Relaxed structures: Zn0.625Mg0.375S/ZnSe0.9375Te0.0625 on ZnSe0.9375Te0.0625(001)

Each layer is strained to the substrate's lattice, and an alloy is one quasirandom cell.

Bulk Zn0.625Mg0.375S, strained in its (001) plane (6 Mg, 16 S and 10 Zn atoms), relaxed in r2SCAN+rVV10:
32
Lattice="8.0257 0 0 0 8.0257 0 0 0 10.4046" pbc="T T T"
Zn 0.032 4.012 0.691
Mg 3.985 4.013 0.707
Zn 0.031 8.025 0.675
Zn 3.988 8.025 0.676
S 6.027 0 1.909
S 2.005 0 1.953
S 1.936 4.013 2.03
S 6.095 4.013 1.979
Zn 1.979 1.978 3.219
Zn 6.053 1.979 3.208
Zn 1.979 6.047 3.219
Zn 6.053 6.046 3.208
S 4.015 2.007 4.419
S 4.015 6.019 4.42
S 0.006 1.938 4.506
S 0.006 6.087 4.507
Zn 0.023 0 5.83
Mg 4.01 0 5.791
Mg 0.004 4.013 5.832
Mg 3.984 4.013 5.803
S 6.079 0.002 7.102
S 1.955 0 7.178
S 2.003 4.012 7.246
S 6.002 4.014 7.159
Zn 1.983 1.981 8.488
Mg 6.028 1.994 8.497
Zn 1.984 6.044 8.488
Mg 6.03 6.036 8.495
S 3.947 1.948 9.786
S 0.06 2.007 9.835
S 0.061 6.017 9.835
S 3.948 6.077 9.785

A superlattice of the two layers (7 Mg, 24 S, 23 Se, 1 Te and 41 Zn atoms), relaxed in r2SCAN:
96
Lattice="8.0257 0 0 0 8.0257 0 0 0 32.6553" pbc="T T T"
Zn 4.019 8.017 0.626
Zn 8.019 8.012 0.645
Mg 4.018 4.016 0.688
Zn 8.017 4.027 0.664
S 2.007 8.019 1.898
S 6.017 8.02 1.919
S 1.933 4.018 1.978
S 6.089 4.017 2.003
Zn 1.979 1.977 3.189
Zn 6.044 1.976 3.221
Zn 1.98 6.047 3.203
Zn 6.043 6.048 3.23
S 3.997 2.005 4.43
S 3.998 6.019 4.441
S 0.014 1.94 4.5
S 0.013 6.087 4.508
Zn 0.021 0.004 5.834
Mg 3.985 0.002 5.82
Mg 0.017 4.011 5.832
Mg 3.986 4.009 5.829
S 6.072 0 7.107
S 1.939 0 7.203
S 6.015 4.01 7.176
S 1.999 4.01 7.267
Zn 1.976 1.98 8.521
Mg 6.042 1.98 8.516
Zn 1.976 6.043 8.519
Mg 6.041 6.042 8.513
S 3.951 1.939 9.802
S 3.951 6.081 9.802
S 0.057 1.999 9.88
S 0.056 6.015 9.877
Zn 0.026 4.006 11.15
Mg 3.969 4.009 11.117
Zn 0.028 8.017 11.142
Zn 3.976 8.023 11.12
S 6.062 4.008 12.408
S 2.004 8.022 12.433
S 6.012 8.024 12.368
S 1.947 4.008 12.48
Zn 1.983 1.988 13.706
Zn 6.034 1.99 13.659
Zn 1.983 6.03 13.705
Zn 6.021 6.029 13.655
S 4.02 2.003 14.925
S 4.017 6.02 14.922
S 8.008 1.991 14.963
S 8.002 6.03 14.953
Zn 4.018 4.013 16.185
Zn 8.01 4.015 16.207
Zn 4.018 8.024 16.191
Zn 8.008 8.018 16.229
Se 2.01 4.019 17.601
Se 6.007 4.018 17.621
Se 2.013 8.021 17.609
Se 6.003 8.022 17.632
Zn 2.026 2.01 19.006
Zn 6.004 2.01 19.024
Zn 2.016 6.018 19.029
Zn 6.014 6.018 19.044
Se 0.008 2.008 20.399
Se 0.007 6.02 20.443
Se 4.012 2.01 20.45
Se 4.012 6.022 20.462
Zn 0.016 0.027 21.83
Zn 0.016 3.989 21.829
Zn 4.023 0.008 21.875
Zn 4.022 4.013 21.873
Se 1.998 0.027 23.271
Se 6.05 0.027 23.265
Se 1.999 3.994 23.267
Se 6.05 3.995 23.261
Zn 1.924 6.021 24.639
Zn 6.113 6.022 24.636
Zn 2.017 2.013 24.729
Zn 6.037 2.014 24.724
Se 0.013 2.019 26.147
Se 4.027 2.012 26.155
Se 0.006 6.018 26.151
Te 4.02 6.018 26.154
Zn 0.013 0.012 27.559
Zn 0.011 4.012 27.586
Zn 4.024 0.089 27.665
Zn 4.024 3.927 27.677
Se 1.984 0.021 29.026
Se 6.061 0.021 29.022
Se 6.052 3.995 29.049
Se 1.992 3.995 29.051
Zn 1.995 6.034 30.434
Zn 6.035 6.035 30.429
Zn 1.979 1.992 30.476
Zn 6.05 1.992 30.47
Se 4.017 1.967 31.841
Se 4.018 6.054 31.823
Se 8.023 2.01 31.915
Se 8.024 6.016 31.872
